Relaxed structures: Fm-3m BaSe(100) on Fd-3m Ge(111)

3 cells of BaSe(100) on 5 of Ge(111), with [001] along [1-21]; the film is strained by +4.9% and +0.9% in the plane and −0.8% along its normal. The learned potential PET-MAD placed the film on the substrate, for up to three pairs of terminations. DFT then relaxed up to 6 Å on each side of the interface, with the rest of the substrate held and the rest of the film rigid, and the same atoms of each slab alone.

The interface (18 Ba, 70 Ge, 5 H and 18 Se atoms), relaxed in r2SCAN+rVV10:
111
Lattice="0 6.9296 0 -10.002 -3.4648 0 0 0 56" pbc="T T F"
H -7.991 -2.309 7.406
H -9.992 1.156 7.406
H -5.991 1.156 7.406
H -1.99 1.156 7.406
H -3.99 4.621 7.406
Ge -7.993 -2.308 8.947
Ge -9.993 1.157 8.947
Ge -5.992 1.157 8.947
Ge -1.992 1.157 8.947
Ge -3.992 4.622 8.947
Ge -9.994 -1.153 9.727
Ge -5.993 -1.153 9.727
Ge -7.994 2.312 9.727
Ge -3.993 2.312 9.727
Ge -1.992 5.776 9.727
Ge -9.995 -1.154 12.172
Ge -5.994 -1.154 12.172
Ge -7.994 2.31 12.172
Ge -3.993 2.311 12.172
Ge -1.993 5.775 12.172
Ge -7.995 0 12.994
Ge -3.994 0 12.994
Ge -9.995 3.465 12.994
Ge -5.994 3.465 12.994
Ge -1.993 3.465 12.994
Ge -8.002 0 15.443
Ge -4.001 0 15.443
Ge 0 0 15.443
Ge -6.001 3.465 15.443
Ge -2 3.465 15.443
Ge -8.002 -2.31 16.259
Ge -6.001 1.155 16.259
Ge -2 1.155 16.259
Ge -4.001 4.62 16.259
Ge 0 4.62 16.259
Ge -8.002 -2.31 18.709
Ge -6.001 1.155 18.709
Ge -2 1.155 18.709
Ge -4.001 4.62 18.709
Ge 0 4.62 18.709
Ge -6.001 -1.155 19.526
Ge -8.002 2.31 19.526
Ge -4.001 2.31 19.526
Ge 0 2.31 19.526
Ge -2 5.775 19.526
Ge -6.001 -1.155 21.976
Ge -8.002 2.31 21.976
Ge -4.001 2.31 21.976
Ge 0 2.31 21.976
Ge -2 5.775 21.976
Ge -8.002 0 22.793
Ge -4.001 0 22.793
Ge 0 0 22.793
Ge -6.001 3.465 22.793
Ge -2 3.465 22.793
Ge -9.992 -3.45 25.247
Ge -4.019 0.016 25.247
Ge -2.005 3.485 25.225
Ge -7.991 -0.028 25.274
Ge -6.02 3.438 25.274
Ge -9.994 1.166 26.001
Ge -2.004 1.171 25.992
Ge -4.016 4.632 26
Ge -7.995 -2.332 26.161
Ge -6.014 1.133 26.161
Ge -2.008 1.277 28.414
Ge -3.917 4.627 28.431
Ge -0.098 4.626 28.431
Ge -8.108 -2.26 28.68
Ge -5.908 1.206 28.681
Ge -2.005 5.947 29.216
Ge -5.92 -1.244 29.376
Ge -8.095 2.22 29.376
Ge -3.864 2.433 29.466
Ge -0.148 2.432 29.466
Se -5.495 -1.829 31.857
Se -8.527 1.637 31.856
Ba -2.013 4.512 32.049
Ba -8.806 -2.06 32.168
Ba -5.218 1.406 32.166
Se -2.011 1.112 32.464
Se -8.635 -1.945 35.431
Ba -8.697 1.501 35.4
Se -5.397 1.519 35.43
Se -2.015 4.832 35.411
Ba -5.335 4.966 35.4
Ba -2.015 1.408 35.496
Ba -8.683 -1.991 38.7
Se -8.683 1.474 38.7
Ba -5.349 1.474 38.7
Se -2.015 1.474 38.7
Se -5.349 4.939 38.7
Ba -2.015 4.939 38.7
Se -8.683 -1.991 41.979
Ba -8.683 1.474 41.979
Se -5.349 1.474 41.979
Ba -2.015 1.474 41.979
Ba -5.349 4.939 41.979
Se -2.015 4.939 41.979
Ba -8.68 -1.986 45.274
Se -8.682 1.472 45.267
Ba -5.346 1.479 45.274
Se -2.014 1.472 45.267
Se -5.348 4.937 45.267
Ba -2.012 4.944 45.274
Se -8.682 -1.992 48.493
Ba -8.682 1.474 48.466
Se -5.348 1.472 48.493
Ba -2.014 1.474 48.466
Ba -5.348 4.939 48.466
Se -2.014 4.937 48.493

The strained slab of Fm-3m BaSe(100) alone (18 Ba and 18 Se atoms), relaxed in r2SCAN+rVV10:
36
Lattice="0 6.9296 0 -10.002 -3.4648 0 0 0 30.24" pbc="T T F"
Ba -8.689 -1.982 6.994
Se -8.689 1.481 6.956
Ba -5.355 1.479 6.993
Se -2.022 1.481 6.956
Se -5.356 4.949 6.955
Ba -2.02 4.947 6.994
Se -8.689 -1.983 10.198
Ba -8.688 1.481 10.197
Se -5.355 1.481 10.197
Ba -2.021 1.482 10.197
Ba -5.355 4.947 10.196
Se -2.021 4.946 10.198
Ba -8.688 -1.983 13.486
Se -8.688 1.481 13.486
Ba -5.354 1.481 13.486
Se -2.02 1.481 13.486
Se -5.354 4.946 13.486
Ba -2.02 4.946 13.486
Se -8.688 -1.983 16.765
Ba -8.688 1.481 16.765
Se -5.354 1.481 16.765
Ba -2.02 1.481 16.765
Ba -5.354 4.946 16.765
Se -2.02 4.946 16.765
Ba -8.685 -1.979 20.06
Se -8.687 1.479 20.052
Ba -5.351 1.486 20.06
Se -2.019 1.479 20.052
Se -5.353 4.944 20.052
Ba -2.017 4.951 20.06
Se -8.687 -1.985 23.279
Ba -8.687 1.482 23.251
Se -5.353 1.48 23.279
Ba -2.019 1.482 23.251
Ba -5.353 4.946 23.251
Se -2.019 4.944 23.279
